Relaxed structures: NiAl(110) on Nb2C(0001) (anti-CdI2 structure)

The metal film is strained to fit the substrate, and the learned potential PET-MAD placed it. DFT then relaxed the substrate's upper half and the film's two nearest planes, with the rest of the film rigid.

The substrate's slab alone (22 C and 44 Nb atoms), relaxed in r2SCAN+rVV10:
66
Lattice="-1.5635 8.124 0 -10.9443 -2.708 0 0 0 26.9008" pbc="T T F"
Nb -9.381 -1.805 5.5
Nb -10.944 0.903 5.5
Nb -7.817 0.903 5.5
Nb -4.69 0.903 5.5
Nb -1.563 0.903 5.5
Nb -9.381 3.611 5.5
Nb -6.254 3.611 5.5
Nb -3.127 3.611 5.5
Nb -7.817 6.319 5.5
Nb -4.69 6.319 5.5
Nb -1.564 6.319 5.5
C -9.381 0 6.696
C -6.254 0 6.696
C -3.127 0 6.696
C 0 0 6.696
C -10.944 2.708 6.696
C -7.817 2.708 6.696
C -4.69 2.708 6.696
C -1.563 2.708 6.696
C -9.381 5.416 6.696
C -6.254 5.416 6.696
C -3.127 5.416 6.696
Nb -10.944 -0.903 7.938
Nb -7.817 -0.903 7.938
Nb -4.69 -0.903 7.938
Nb -9.381 1.805 7.938
Nb -6.254 1.805 7.938
Nb -3.127 1.805 7.938
Nb -10.944 4.513 7.938
Nb -7.817 4.513 7.938
Nb -4.69 4.513 7.938
Nb -1.564 4.513 7.938
Nb -3.127 7.221 7.938
Nb -9.375 -1.799 10.456
Nb -10.938 0.909 10.456
Nb -7.811 0.909 10.456
Nb -4.684 0.909 10.456
Nb -1.557 0.909 10.456
Nb -9.375 3.617 10.456
Nb -6.248 3.617 10.456
Nb -3.121 3.617 10.456
Nb -7.811 6.325 10.456
Nb -4.684 6.325 10.456
Nb -1.557 6.325 10.456
C -10.939 -2.705 11.695
C -9.376 0.003 11.695
C -6.249 0.003 11.695
C -3.122 0.003 11.695
C -10.939 2.711 11.695
C -7.812 2.711 11.695
C -4.685 2.711 11.695
C -1.558 2.71 11.695
C -9.376 5.419 11.695
C -6.249 5.418 11.695
C -3.122 5.418 11.695
Nb -10.939 -0.902 12.892
Nb -7.812 -0.902 12.892
Nb -4.685 -0.902 12.892
Nb -9.376 1.806 12.892
Nb -6.249 1.806 12.892
Nb -3.122 1.806 12.892
Nb -10.939 4.514 12.892
Nb -7.812 4.514 12.892
Nb -4.686 4.514 12.892
Nb -1.559 4.514 12.892
Nb -3.122 7.222 12.892

The strained film alone (32 Al and 32 Ni atoms), relaxed in r2SCAN+rVV10:
64
Lattice="-1.5635 8.124 0 -10.9443 -2.708 0 0 0 26.9008" pbc="T T F"
Al -9.71 -1.841 15.073
Al -6.974 -1.164 15.073
Al -4.238 -0.487 15.073
Al -1.502 0.191 15.073
Al -10.491 2.221 15.073
Al -7.755 2.898 15.073
Al -5.019 3.576 15.073
Al -2.283 4.252 15.073
Ni -8.733 0.529 15.246
Ni -5.997 1.206 15.246
Ni -3.261 1.883 15.246
Ni -0.525 2.56 15.246
Ni -9.514 4.591 15.246
Ni -6.778 5.268 15.246
Ni -4.042 5.945 15.246
Ni -1.306 6.622 15.246
Ni -8.341 -1.503 17.189
Ni -5.605 -0.826 17.189
Ni -2.869 -0.149 17.189
Al -10.1 0.189 17.164
Ni -0.133 0.528 17.189
Al -7.364 0.867 17.164
Al -4.628 1.543 17.164
Al -1.892 2.22 17.164
Ni -9.123 2.559 17.189
Ni -6.387 3.236 17.189
Ni -3.651 3.913 17.189
Al -10.882 4.252 17.164
Ni -0.915 4.59 17.189
Al -8.146 4.928 17.164
Al -5.41 5.605 17.164
Al -2.674 6.282 17.164
Al -9.709 -1.842 19.187
Al -6.973 -1.165 19.187
Al -4.237 -0.488 19.187
Al -1.501 0.189 19.187
Ni -8.732 0.528 19.187
Ni -5.996 1.205 19.187
Ni -3.26 1.882 19.187
Al -10.491 2.22 19.187
Ni -0.524 2.559 19.187
Al -7.755 2.897 19.187
Al -5.019 3.574 19.187
Al -2.283 4.251 19.187
Ni -9.514 4.59 19.187
Ni -6.778 5.267 19.187
Ni -4.042 5.944 19.187
Ni -1.306 6.621 19.187
Ni -8.341 -1.504 21.207
Ni -5.605 -0.827 21.207
Ni -2.869 -0.15 21.207
Al -10.1 0.189 21.207
Ni -0.133 0.527 21.207
Al -7.364 0.866 21.207
Al -4.628 1.543 21.207
Al -1.892 2.22 21.207
Ni -9.123 2.558 21.207
Ni -6.387 3.236 21.207
Ni -3.651 3.913 21.207
Al -10.882 4.251 21.207
Ni -0.915 4.589 21.207
Al -8.146 4.928 21.207
Al -5.41 5.605 21.207
Al -2.674 6.282 21.207
